Relaxed surfaces of LiMn2As2Rb (P4/nmm)

Miller indices refer to the conventional cell with roughly a = 4.3 Å, c = 14.3 Å. A slab's termination, or an adsorbate's site, needn't be the most stable one. Unless it was free, the lattice is the bulk crystal's, which may come from another functional.

A (001) slab (4 As, 2 Li, 4 Mn and 2 Rb atoms), relaxed in r2SCAN with the first 4 atoms held:
12
Lattice="4.3064 0 0 0 4.3064 0 0 0 27.8987" pbc="T T F"
As 1.077 1.077 12.354
Li 3.23 1.077 13.949
Li 1.077 3.23 13.949
As 3.23 3.23 15.545
Rb 1.077 1.077 7.907
As 3.23 3.23 9.489
Mn 3.23 1.077 10.921
Mn 1.077 3.23 10.921
Mn 3.23 1.077 16.977
Mn 1.077 3.23 16.977
As 1.077 1.077 18.41
Rb 3.23 3.23 19.992

A (110) slab (16 As, 8 Li, 16 Mn and 8 Rb atoms), relaxed in r2SCAN:
48
Lattice="6.0902 0 0 0 14.521 0 0 0 28.0804" pbc="T T F"
Rb 2.988 4.211 7.918
Rb 0.057 10.312 7.915
Li 1.523 0.001 8.118
As 6.03 3.793 9.255
As 3.105 10.731 9.253
Mn 5.57 1.308 9.369
Mn 3.565 13.215 9.368
As 3.061 1.225 9.632
As 6.074 13.298 9.632
Mn 1.537 2.93 11.019
Mn 1.508 11.593 11.018
Mn 4.462 2.992 11.092
Mn 4.674 11.53 11.09
Li 1.523 0 11.26
Li 4.568 0 11.501
Rb 6.065 6.073 12.038
Rb 3.07 8.448 12.035
As 2.997 4.541 12.46
As 0.049 9.98 12.458
As 6.062 1.651 12.639
As 3.073 12.871 12.638
Li 1.523 0 13.963
Mn 1.478 3.177 14.036
Mn 4.523 3.177 14.046
Mn 1.567 11.344 14.035
Mn 4.612 11.344 14.044
Li 4.568 0 14.117
As 3.017 1.65 15.443
As 0.028 12.87 15.442
As 6.042 4.541 15.623
As 3.094 9.98 15.621
Rb 3.02 6.073 16.045
Rb 0.025 8.448 16.043
Li 1.522 0 16.58
Li 4.567 0 16.82
Mn 1.416 2.991 16.991
Mn 1.629 11.529 16.989
Mn 4.582 2.929 17.063
Mn 4.553 11.591 17.061
As 0.016 1.223 18.449
As 3.029 13.296 18.448
Mn 2.525 1.306 18.712
Mn 0.52 13.213 18.711
As 2.985 3.79 18.828
As 0.06 10.728 18.826
Li 4.567 -0.001 19.962
Rb 6.033 4.209 20.165
Rb 3.102 10.31 20.163

A (110) slab (24 As, 12 Li, 24 Mn and 12 Rb atoms), relaxed in r2SCAN:
72
Lattice="6.0902 0 0 0 14.521 0 0 0 34.1706" pbc="T T F"
Rb 2.991 4.18 7.946
Rb 0.055 10.343 7.944
Li 1.523 0.001 8.147
As 6.033 3.748 9.266
As 3.102 10.775 9.263
Mn 5.551 1.274 9.37
Mn 3.585 13.248 9.37
As 3.054 1.216 9.673
As 6.082 13.307 9.672
Mn 1.522 2.883 11.046
Mn 1.523 11.639 11.044
Mn 4.485 2.941 11.12
Mn 4.651 11.581 11.118
Li 1.523 0 11.353
Li 4.568 0 11.568
Rb 6.069 6.013 11.93
Rb 3.066 8.508 11.927
As 3.002 4.487 12.441
As 0.043 10.035 12.439
As 6.076 1.617 12.711
As 3.06 12.904 12.71
Mn 1.516 3.123 14.079
Mn 4.521 3.13 14.081
Mn 1.53 11.398 14.078
Mn 4.614 11.391 14.08
Li 1.523 0 14.194
Li 4.568 0 14.271
As 6.069 4.588 15.542
Rb 3.029 6.124 15.461
Rb 0.016 8.397 15.461
As 3.066 9.933 15.542
As 3.026 1.67 15.611
As 0.019 12.851 15.611
Li 1.523 0 17.068
Li 4.568 0 17.103
Mn 1.503 3.141 17.084
Mn 4.548 3.141 17.086
Mn 1.542 11.38 17.084
Mn 4.587 11.38 17.086
As 6.071 1.67 18.56
As 3.024 4.588 18.628
As 0.021 9.933 18.628
As 3.064 12.851 18.56
Rb 6.074 6.124 18.709
Rb 3.061 8.397 18.709
Li 1.523 0 19.899
Li 4.568 0 19.977
Mn 1.476 3.13 20.09
Mn 4.561 3.123 20.092
Mn 1.569 11.391 20.09
Mn 4.575 11.398 20.091
As 3.03 1.617 21.461
As 0.015 12.904 21.46
As 6.047 4.486 21.732
As 3.088 10.034 21.73
Rb 3.024 6.013 22.243
Rb 0.021 8.508 22.24
Li 1.522 0 22.602
Li 4.567 0 22.818
Mn 1.439 2.94 23.052
Mn 4.567 2.882 23.126
Mn 1.606 11.58 23.05
Mn 4.568 11.638 23.125
As 0.008 1.214 24.498
As 3.037 13.305 24.498
Mn 2.505 1.273 24.801
Mn 0.54 13.247 24.8
As 2.988 3.746 24.907
As 0.057 10.773 24.905
Li 4.567 -0.001 26.024
Rb 6.036 4.178 26.227
Rb 3.099 10.341 26.225

A (101) slab (12 As, 6 Li, 12 Mn and 6 Rb atoms, net moment 0.5 μB), relaxed in r2SCAN with the first 12 atoms held:
36
Lattice="4.3064 0 0 0 15.1461 0 0 0 27.4927" pbc="T T F"
Mn 1.077 0.758 12.146
As 1.077 8.105 12.079
Mn 3.23 9.49 12.489
As 3.23 2.143 12.556
Li 3.23 12.391 13.35
Rb 3.23 6.027 13.708
As 1.077 13.921 13.803
Mn 3.23 0.146 14.21
Mn 1.077 8.878 14.554
As 3.23 10.249 14.96
Rb 1.077 2.997 15.055
Li 1.077 11.779 15.414
Rb 3.23 6.61 7.083
As 1.077 9.092 8.015
Mn 1.077 1.983 8.251
As 3.23 3.236 8.308
Mn 3.23 10.135 8.6
Li 3.23 13.63 9.38
As 1.077 15.083 9.731
Mn 3.23 1.375 10.099
Mn 1.077 9.974 10.412
Rb 1.077 4.631 10.648
As 3.23 11.429 10.815
Li 1.077 12.915 11.261
As 1.077 6.806 16.239
Mn 1.077 14.742 16.197
Mn 3.23 8.238 16.549
As 3.23 0.949 16.733
Li 3.23 10.98 17.448
Mn 3.23 13.723 17.41
As 1.077 12.677 17.947
Mn 1.077 8.313 18.198
Rb 3.23 5.37 18.709
As 3.23 9.05 19.132
Rb 1.077 0.743 19.549
Li 1.077 10.669 19.558

A (101) slab (12 As, 6 Li, 12 Mn and 6 Rb atoms, net moment 0.1 μB), relaxed in r2SCAN with the first 12 atoms held:
36
Lattice="4.3064 0 0 0 15.1461 0 0 0 27.4927" pbc="T T F"
Mn 1.077 0.758 12.146
As 1.077 8.105 12.079
Mn 3.23 9.49 12.489
As 3.23 2.143 12.556
Li 3.23 12.391 13.35
Rb 3.23 6.027 13.708
As 1.077 13.921 13.803
Mn 3.23 0.146 14.21
Mn 1.077 8.878 14.554
As 3.23 10.249 14.96
Rb 1.077 2.997 15.055
Li 1.077 11.779 15.414
Rb 3.23 6.487 7.04
As 1.077 8.947 8.102
Mn 1.077 1.988 8.267
As 3.23 3.211 8.315
Mn 3.23 9.925 8.703
Li 3.23 13.624 9.361
As 1.077 15.073 9.732
Mn 3.23 1.361 10.096
Mn 1.077 10.012 10.447
Rb 1.077 4.634 10.636
As 3.23 11.426 10.809
Li 1.077 12.928 11.269
As 1.077 6.81 16.241
Mn 1.077 14.735 16.208
Mn 3.23 8.241 16.559
As 3.23 0.951 16.726
Li 3.23 10.993 17.447
Mn 3.23 13.753 17.487
As 1.077 12.679 17.953
Mn 1.077 8.285 18.225
Rb 3.23 5.348 18.711
As 3.23 9.056 19.133
Rb 1.077 0.827 19.535
Li 1.077 10.665 19.555

A (100) slab (12 As, 6 Li, 12 Mn and 6 Rb atoms), relaxed in r2SCAN with the first 12 atoms held:
36
Lattice="4.3064 0 0 0 14.521 0 0 0 26.6661" pbc="T T F"
Li 3.23 0 12.256
Mn 3.23 3.026 12.256
As 1.077 4.47 12.256
Rb 1.077 8.522 12.256
Mn 3.23 11.495 12.256
As 1.077 12.925 12.256
Li 1.077 0 14.41
As 3.23 1.596 14.41
Mn 1.077 3.026 14.41
Rb 3.23 5.999 14.41
As 3.23 10.051 14.41
Mn 1.077 11.495 14.41
Rb 1.077 8.57 7.554
Li 3.23 0.076 8.005
As 1.077 4.745 8.038
As 1.077 12.968 7.99
Mn 3.23 3.522 8.199
Mn 3.23 11.842 8.4
As 3.23 1.683 10.047
Mn 1.077 3.14 10.04
Li 1.077 0.058 10.117
As 3.23 9.987 10.058
Mn 1.077 11.467 10.111
Rb 3.23 6.217 10.214
Rb 1.077 8.304 16.452
Li 3.23 14.463 16.549
Mn 3.23 3.054 16.555
As 1.077 4.534 16.608
Mn 3.23 11.381 16.626
As 1.077 12.838 16.62
Mn 1.077 2.679 18.267
Mn 1.077 10.999 18.467
As 3.23 9.776 18.628
As 3.23 1.553 18.676
Li 1.077 14.445 18.661
Rb 3.23 5.951 19.112

A (111) slab (32 As, 16 Li, 32 Mn and 16 Rb atoms), relaxed in r2SCAN:
96
Lattice="12.1804 0 0 3.0451 14.8369 0 0 0 27.8211" pbc="T T F"
Rb 3.093 10.606 6.825
Rb 9.143 10.568 6.797
As 6.128 10.335 8.295
As 12.194 10.496 8.264
Li 5.968 12.97 8.748
Li 12.626 13.053 8.659
Rb 3.006 3.621 8.753
Mn 7.747 1.817 8.94
Mn 10.434 2.189 8.877
As 9.002 12.914 9.219
As 3.128 12.972 9.284
Mn 5.456 0.487 9.613
Mn 0.455 0.585 9.727
As 9.242 0.446 10.21
As 3.006 0.572 10.168
As 6.064 3.063 10.169
Rb 12.246 7.663 10.198
Mn 7.608 10.889 10.159
Mn 10.623 10.942 10.17
Mn 4.555 10.951 10.173
Mn 13.733 10.992 10.157
As 12.184 3.184 10.318
Rb 5.968 7.589 10.32
Rb 9.051 5.018 10.477
As 3.02 9.117 11.138
As 9.136 9.026 11.157
Li 10.564 13.645 11.158
Li 4.617 13.582 11.336
Li 7.544 13.565 11.339
Li 13.844 13.6 11.291
Mn 7.644 1.77 11.834
Mn 1.604 1.823 11.909
Mn 4.506 1.795 11.882
Mn 10.655 1.78 11.865
As 6.096 11.714 12.136
As 12.17 11.775 12.095
As 6.086 0.089 12.971
As 12.201 0.11 13.006
Mn 4.538 9.94 13.034
Mn 7.608 9.896 13.02
Mn 10.664 9.923 13.026
Mn 13.689 9.955 13.04
As 3.082 2.95 13.649
As 9.118 2.931 13.58
Rb 3.043 6.654 13.597
Rb 12.191 4.381 13.8
Li 4.588 12.968 13.911
Li 7.593 12.956 13.91
Li 10.698 12.966 13.877
Li 13.663 12.958 13.944
Rb 9.125 6.706 14.021
Rb 6.093 4.433 14.224
As 6.053 8.137 14.173
As 12.197 8.156 14.241
Mn 4.597 1.147 14.787
Mn 7.627 1.132 14.781
Mn 1.528 1.191 14.801
Mn 10.651 1.164 14.796
As 3.05 10.998 14.85
As 9.114 10.977 14.815
As 12.191 14.149 15.727
As 6.085 14.21 15.685
Mn 4.63 9.292 15.939
Mn 7.531 9.264 15.912
Mn 10.661 9.307 15.956
Mn 13.672 9.317 15.987
Li 7.564 12.342 16.485
Li 10.517 12.323 16.53
Li 4.636 12.359 16.483
As 6.116 1.97 16.683
As 12.179 2.061 16.664
Li 13.797 12.279 16.663
Rb 12.265 6.069 17.345
Rb 3.167 3.498 17.502
As 9.132 7.903 17.503
Mn 4.58 0.136 17.648
Rb 9.069 3.424 17.623
As 12.074 10.641 17.611
Mn 7.583 0.095 17.664
Mn 10.692 0.145 17.651
Mn 1.528 0.198 17.662
As 3.071 8.024 17.652
As 6.129 10.515 17.653
Mn 8.68 10.502 18.094
Mn 3.679 10.6 18.208
As 9.053 12.952 18.537
As 3.178 13.009 18.602
Mn 10.882 8.898 18.944
Mn 13.569 9.27 18.882
Rb 6.129 7.466 19.068
Li 6.212 12.954 19.073
Li 11.735 12.871 19.162
As 3.008 0.752 19.526
As 9.122 0.591 19.557
Rb 6.043 0.481 20.996
Rb 12.173 0.519 21.024

A (103) slab (16 As, 8 Li, 16 Mn and 8 Rb atoms), relaxed in r2SCAN with the first 22 atoms held:
48
Lattice="4.3064 0 0 0 19.4363 0 0 0 27.9663" pbc="T T F"
Li 3.23 7.271 11.57
As 1.077 1.068 11.816
Mn 1.077 10.963 11.973
As 3.23 4.647 12.118
Rb 1.077 14.615 12.341
Rb 3.23 17.931 12.408
As 1.077 8.463 12.631
Mn 3.23 2.147 12.776
As 3.23 12.042 12.933
Li 1.077 5.839 13.179
Mn 3.23 9.531 13.582
Mn 1.077 0.716 14.385
Li 3.23 4.408 14.787
As 1.077 17.642 15.034
Mn 1.077 8.1 15.19
As 3.23 1.785 15.335
Rb 1.077 11.753 15.558
Rb 3.23 15.069 15.626
As 1.077 5.6 15.848
Mn 3.23 18.721 15.993
As 3.23 9.179 16.15
Li 1.077 2.977 16.396
Rb 1.077 17.026 8.205
Mn 1.077 6.342 8.359
Li 3.23 9.964 8.483
As 1.077 3.911 8.65
As 3.23 7.471 8.919
Rb 3.23 1.428 9.032
Mn 1.077 13.613 9.023
As 1.077 11.182 9.412
As 3.23 14.799 9.543
Mn 3.23 4.965 9.556
Li 1.077 8.634 10.028
Mn 3.23 12.295 10.357
Mn 1.077 3.588 11.18
Mn 3.23 6.66 16.786
Mn 1.077 17.389 17.61
Li 3.23 1.614 17.939
Mn 1.077 5.283 18.41
As 1.077 14.884 18.424
As 3.23 18.502 18.554
Rb 1.077 8.819 18.934
Mn 3.23 16.07 18.944
As 1.077 2.777 19.047
As 3.23 6.337 19.316
Li 1.077 0.283 19.484
Mn 3.23 3.906 19.607
Rb 3.23 12.658 19.761

A (103) slab (16 As, 8 Li, 16 Mn and 8 Rb atoms, net moment 0.2 μB), relaxed in r2SCAN with the first 22 atoms held:
48
Lattice="4.3064 0 0 0 19.4363 0 0 0 27.9663" pbc="T T F"
Li 3.23 7.271 11.57
As 1.077 1.068 11.816
Mn 1.077 10.963 11.973
As 3.23 4.647 12.118
Rb 1.077 14.615 12.341
Rb 3.23 17.931 12.408
As 1.077 8.463 12.631
Mn 3.23 2.147 12.776
As 3.23 12.042 12.933
Li 1.077 5.839 13.179
Mn 3.23 9.531 13.582
Mn 1.077 0.716 14.385
Li 3.23 4.408 14.787
As 1.077 17.642 15.034
Mn 1.077 8.1 15.19
As 3.23 1.785 15.335
Rb 1.077 11.753 15.558
Rb 3.23 15.069 15.626
As 1.077 5.6 15.848
Mn 3.23 18.721 15.993
As 3.23 9.179 16.15
Li 1.077 2.977 16.396
Mn 1.077 6.361 8.35
Rb 1.077 17.079 8.313
Li 3.23 9.969 8.484
As 1.077 3.927 8.649
As 3.23 7.484 8.927
Rb 3.23 1.457 9.035
Mn 1.077 13.627 9.013
As 1.077 11.194 9.41
As 3.23 14.812 9.539
Mn 3.23 4.976 9.555
Li 1.077 8.639 10.028
Mn 3.23 12.301 10.357
Mn 1.077 3.59 11.184
Mn 3.23 6.658 16.782
Mn 1.077 17.382 17.609
Li 3.23 1.609 17.938
Mn 1.077 5.271 18.412
As 1.077 14.871 18.427
As 3.23 18.49 18.557
Rb 1.077 8.791 18.931
As 1.077 2.764 19.04
Mn 3.23 16.057 18.953
As 3.23 6.321 19.317
Li 1.077 0.278 19.483
Mn 3.23 3.886 19.616
Rb 3.23 12.605 19.654

A (201) slab (20 As, 10 Li, 20 Mn and 10 Rb atoms, net moment 1 μB), relaxed in r2SCAN with the first 22 atoms held:
60
Lattice="4.3064 0 0 0 29.3596 0 0 0 26.1797" pbc="T T F"
As 1.077 15.153 11.194
Mn 1.077 1.888 11.404
Mn 3.23 16.568 11.404
As 3.23 3.316 11.616
Rb 1.077 19.509 11.84
Rb 3.23 7.324 12.21
As 1.077 23.516 12.434
Mn 1.077 10.265 12.646
Mn 3.23 24.945 12.646
As 3.23 11.68 12.856
Li 1.077 13.259 13.09
Li 3.23 27.938 13.09
As 1.077 0.157 13.324
Mn 3.23 1.572 13.534
Mn 1.077 16.252 13.534
As 3.23 17.68 13.746
Rb 1.077 4.513 13.97
Rb 3.23 21.688 14.34
As 1.077 8.521 14.564
Mn 3.23 9.949 14.776
Mn 1.077 24.629 14.776
As 3.23 26.044 14.986
Rb 3.23 8.981 7.424
As 1.077 24.17 8.147
Rb 3.23 21.5 8.163
As 3.23 12.365 8.628
Mn 3.23 25.197 8.682
Li 1.077 14.041 8.839
Li 3.23 28.362 8.793
Rb 1.077 4.382 8.879
As 1.077 0.704 9.055
Mn 1.077 11.363 9.216
As 3.23 18.216 9.401
Mn 1.077 17.045 9.504
Mn 3.23 1.551 9.844
As 1.077 9.124 10.289
Mn 1.077 25.149 10.522
Mn 3.23 10.55 10.586
As 3.23 26.671 10.752
Li 3.23 13.599 10.967
Li 1.077 28.192 10.955
Li 3.23 13.005 15.225
Li 1.077 27.598 15.213
As 1.077 14.526 15.428
Mn 1.077 1.287 15.593
Mn 3.23 16.048 15.658
As 3.23 2.713 15.891
Mn 1.077 10.286 16.336
Mn 3.23 24.152 16.676
As 1.077 22.981 16.778
Mn 3.23 0.474 16.963
As 3.23 11.133 17.125
Rb 3.23 7.455 17.301
Li 3.23 27.156 17.34
Li 1.077 12.835 17.387
Mn 1.077 16 17.498
As 1.077 28.832 17.552
As 3.23 17.027 18.033
Rb 1.077 19.697 18.016
Rb 1.077 2.857 18.755

A (201) slab (20 As, 10 Li, 20 Mn and 10 Rb atoms, net moment 0.9 μB), relaxed in r2SCAN with the first 22 atoms held:
60
Lattice="4.3064 0 0 0 29.3596 0 0 0 26.1797" pbc="T T F"
As 1.077 15.153 11.194
Mn 1.077 1.888 11.404
Mn 3.23 16.568 11.404
As 3.23 3.316 11.616
Rb 1.077 19.509 11.84
Rb 3.23 7.324 12.21
As 1.077 23.516 12.434
Mn 1.077 10.265 12.646
Mn 3.23 24.945 12.646
As 3.23 11.68 12.856
Li 1.077 13.259 13.09
Li 3.23 27.938 13.09
As 1.077 0.157 13.324
Mn 3.23 1.572 13.534
Mn 1.077 16.252 13.534
As 3.23 17.68 13.746
Rb 1.077 4.513 13.97
Rb 3.23 21.688 14.34
As 1.077 8.521 14.564
Mn 3.23 9.949 14.776
Mn 1.077 24.629 14.776
As 3.23 26.044 14.986
Rb 3.23 8.929 7.444
Rb 3.23 21.416 8.115
As 1.077 24.062 8.288
As 3.23 12.367 8.624
Li 1.077 14.045 8.836
Mn 3.23 25.088 8.772
Li 3.23 28.34 8.793
Rb 1.077 4.377 8.855
As 1.077 0.696 9.051
Mn 1.077 11.366 9.21
As 3.23 18.216 9.435
Mn 1.077 17.059 9.518
Mn 3.23 1.531 9.857
As 1.077 9.131 10.291
Mn 3.23 10.555 10.588
Mn 1.077 25.185 10.562
As 3.23 26.677 10.763
Li 3.23 13.602 10.966
Li 1.077 28.2 10.962
Li 3.23 12.996 15.218
Li 1.077 27.595 15.213
As 1.077 14.52 15.417
Mn 1.077 1.283 15.591
Mn 3.23 16.012 15.618
As 3.23 2.706 15.889
Mn 1.077 10.307 16.323
As 1.077 22.981 16.744
Mn 3.23 24.138 16.661
Mn 3.23 0.472 16.97
As 3.23 11.141 17.129
Rb 3.23 7.46 17.325
Li 3.23 27.151 17.343
Li 1.077 12.857 17.387
Mn 1.077 16.109 17.407
As 1.077 28.83 17.556
As 3.23 17.135 17.892
Rb 1.077 19.781 18.065
Rb 1.077 2.908 18.735

A (302) slab (32 As, 16 Li, 32 Mn and 16 Rb atoms, net moment 1 μB), relaxed in r2SCAN with the first 38 atoms held:
96
Lattice="4.3064 0 0 0 44.4063 0 0 0 28.1957" pbc="T T F"
As 1.077 29.847 11.943
As 3.23 41.379 12.028
As 1.077 8.816 12.175
Mn 3.23 31.25 12.22
Li 1.077 42.945 12.338
Mn 3.23 10.233 12.455
Rb 3.23 21.979 12.582
Rb 1.077 34.167 12.797
Mn 1.077 1.507 12.924
Li 3.23 13.201 13.042
As 3.23 2.924 13.205
Mn 1.077 24.895 13.159
As 1.077 14.767 13.351
As 3.23 26.299 13.436
Mn 3.23 16.17 13.629
As 1.077 38.142 13.583
Li 1.077 27.864 13.746
Mn 3.23 39.558 13.863
Rb 3.23 6.898 13.99
Rb 1.077 19.087 14.205
Mn 1.077 30.833 14.333
Li 3.23 42.527 14.45
Mn 1.077 9.815 14.567
As 3.23 32.249 14.613
As 3.23 11.218 14.844
As 1.077 44.092 14.759
Mn 3.23 1.089 15.037
As 1.077 23.061 14.991
Li 1.077 12.784 15.154
Mn 3.23 24.478 15.271
Rb 3.23 36.224 15.399
Rb 1.077 4.006 15.614
Mn 1.077 15.752 15.741
Li 3.23 27.446 15.858
As 3.23 17.169 16.021
Mn 1.077 39.141 15.975
As 1.077 29.012 16.168
As 3.23 40.544 16.253
Rb 3.23 23.901 7.866
As 1.077 9.795 7.981
Mn 3.23 10.867 8.444
Li 3.23 13.922 8.796
As 1.077 15.555 9.145
Rb 1.077 19.21 9.138
As 3.23 27.191 9.249
Rb 3.23 36.326 9.216
As 1.077 38.996 9.331
Li 1.077 28.862 9.535
Rb 3.23 7.697 9.551
Mn 1.077 26.171 9.8
Mn 3.23 39.991 9.906
Mn 3.23 16.363 9.982
Li 3.23 43.146 10.153
Mn 1.077 31.824 10.348
As 3.23 32.991 10.301
Mn 1.077 10.684 10.365
As 1.077 0.448 10.509
Rb 1.077 4.019 10.567
As 3.23 12.1 10.676
As 1.077 23.875 10.746
Li 1.077 13.633 10.957
Mn 3.23 25.28 11.114
Mn 3.23 1.22 11.369
Mn 1.077 16.611 11.586
Li 3.23 28.316 11.639
Mn 1.077 39.872 11.748
As 3.23 18.073 11.775
As 1.077 7.912 16.421
Mn 3.23 30.519 16.448
Mn 3.23 9.374 16.61
Li 1.077 42.075 16.556
Mn 1.077 24.765 16.827
Mn 1.077 0.705 17.082
Li 3.23 12.351 17.239
As 3.23 2.11 17.449
As 1.077 13.885 17.519
Rb 3.23 21.966 17.629
As 3.23 25.537 17.687
Mn 3.23 15.301 17.831
Mn 3.23 38.567 17.848
As 1.077 37.4 17.895
Li 1.077 27.245 18.042
Mn 1.077 9.622 18.213
Mn 1.077 30.4 18.289
Mn 3.23 44.22 18.396
Rb 1.077 18.287 18.645
Li 3.23 41.529 18.66
As 3.23 31.396 18.865
As 1.077 43.2 18.947
Rb 1.077 34.065 18.98
Rb 3.23 6.775 19.058
As 3.23 10.429 19.051
Li 1.077 12.062 19.4
Mn 1.077 15.117 19.752
As 3.23 16.19 20.215
Rb 1.077 2.083 20.33

A (302) slab (32 As, 16 Li, 32 Mn and 16 Rb atoms, net moment 1.1 μB), relaxed in r2SCAN with the first 38 atoms held:
96
Lattice="4.3064 0 0 0 44.4063 0 0 0 28.1957" pbc="T T F"
As 1.077 29.847 11.943
As 3.23 41.379 12.028
As 1.077 8.816 12.175
Mn 3.23 31.25 12.22
Li 1.077 42.945 12.338
Mn 3.23 10.233 12.455
Rb 3.23 21.979 12.582
Rb 1.077 34.167 12.797
Mn 1.077 1.507 12.924
Li 3.23 13.201 13.042
As 3.23 2.924 13.205
Mn 1.077 24.895 13.159
As 1.077 14.767 13.351
As 3.23 26.299 13.436
Mn 3.23 16.17 13.629
As 1.077 38.142 13.583
Li 1.077 27.864 13.746
Mn 3.23 39.558 13.863
Rb 3.23 6.898 13.99
Rb 1.077 19.087 14.205
Mn 1.077 30.833 14.333
Li 3.23 42.527 14.45
Mn 1.077 9.815 14.567
As 3.23 32.249 14.613
As 3.23 11.218 14.844
As 1.077 44.092 14.759
Mn 3.23 1.089 15.037
As 1.077 23.061 14.991
Li 1.077 12.784 15.154
Mn 3.23 24.478 15.271
Rb 3.23 36.224 15.399
Rb 1.077 4.006 15.614
Mn 1.077 15.752 15.741
Li 3.23 27.446 15.858
As 3.23 17.169 16.021
Mn 1.077 39.141 15.975
As 1.077 29.012 16.168
As 3.23 40.544 16.253
Rb 3.23 23.822 7.89
As 1.077 9.801 7.984
Mn 3.23 10.859 8.448
Li 3.23 13.914 8.784
As 1.077 15.549 9.144
Rb 1.077 19.186 9.089
As 3.23 27.19 9.243
Rb 3.23 36.257 9.171
As 1.077 38.904 9.424
Li 1.077 28.86 9.533
Rb 3.23 7.7 9.553
Mn 1.077 26.165 9.78
Mn 3.23 16.336 10.001
Mn 3.23 39.887 9.971
Li 3.23 43.126 10.146
As 3.23 32.988 10.325
Mn 1.077 10.685 10.366
Mn 1.077 31.832 10.358
As 1.077 0.445 10.501
Rb 1.077 4.019 10.586
As 3.23 12.098 10.677
As 1.077 23.881 10.754
Li 1.077 13.633 10.953
Mn 3.23 25.286 11.115
Mn 3.23 1.201 11.378
Mn 1.077 16.613 11.59
Li 3.23 28.317 11.637
As 3.23 18.072 11.771
Mn 1.077 39.896 11.775
As 1.077 7.913 16.424
Mn 3.23 30.495 16.42
Mn 3.23 9.372 16.606
Li 1.077 42.074 16.559
Mn 1.077 24.784 16.818
Mn 1.077 0.699 17.081
Li 3.23 12.352 17.242
As 3.23 2.104 17.442
As 1.077 13.886 17.519
Rb 3.23 21.966 17.609
As 3.23 25.539 17.695
Mn 3.23 15.299 17.83
Mn 3.23 38.56 17.838
As 1.077 37.403 17.871
Li 1.077 27.265 18.049
Mn 1.077 9.649 18.194
Mn 1.077 30.504 18.224
Mn 3.23 44.227 18.416
Rb 1.077 18.285 18.642
Li 3.23 41.531 18.662
As 3.23 31.487 18.772
Rb 1.077 34.134 19.025
As 1.077 43.201 18.953
Rb 3.23 6.799 19.107
As 3.23 10.435 19.052
Li 1.077 12.071 19.412
Mn 1.077 15.126 19.748
As 3.23 16.183 20.212
Rb 1.077 2.163 20.306

A (201) slab (20 As, 10 Li, 20 Mn and 10 Rb atoms, net moment 0.1 μB), relaxed in r2SCAN with the first 24 atoms held:
60
Lattice="4.3064 0 0 0 29.3596 0 0 0 26.5496" pbc="T T F"
Rb 3.23 7.956 11.33
As 1.077 24.148 11.554
Mn 1.077 10.897 11.766
Mn 3.23 25.577 11.766
As 3.23 12.312 11.976
Li 1.077 13.89 12.21
Li 3.23 28.57 12.21
As 1.077 0.789 12.444
Mn 3.23 2.204 12.654
Mn 1.077 16.884 12.654
As 3.23 18.312 12.866
Rb 1.077 5.145 13.09
Rb 3.23 22.32 13.46
As 1.077 9.153 13.684
Mn 3.23 10.581 13.896
Mn 1.077 25.261 13.896
As 3.23 26.676 14.106
Li 3.23 13.574 14.34
Li 1.077 28.254 14.34
As 1.077 15.153 14.574
Mn 1.077 1.888 14.784
Mn 3.23 16.568 14.784
As 3.23 3.316 14.995
Rb 1.077 19.509 15.22
Li 3.23 29.179 8.008
As 1.077 1.439 8.194
Rb 1.077 6.057 8.477
Mn 1.077 17.882 8.688
As 3.23 19.163 8.704
Mn 3.23 2.508 8.765
Rb 3.23 22.815 8.779
As 1.077 9.719 9.44
Mn 3.23 10.911 9.808
As 3.23 27.323 9.828
Mn 1.077 26.144 10.082
Li 1.077 29.011 10.083
Li 3.23 14.39 10.264
As 1.077 15.866 10.294
Mn 1.077 2.595 10.532
Mn 3.23 17.314 10.507
As 3.23 4.043 10.724
Rb 1.077 20.255 11.101
Rb 3.23 7.209 15.449
As 1.077 23.421 15.826
Mn 1.077 10.15 16.043
Mn 3.23 24.87 16.018
As 3.23 11.599 16.256
Li 1.077 13.075 16.286
Mn 3.23 1.32 16.468
Li 3.23 27.813 16.467
As 1.077 0.141 16.721
Mn 1.077 16.554 16.742
As 3.23 17.746 17.109
Rb 1.077 4.649 17.77
As 1.077 8.301 17.845
Mn 1.077 24.957 17.785
Mn 3.23 9.582 17.861
Rb 3.23 21.408 18.073
As 3.23 26.026 18.356
Li 1.077 27.645 18.541
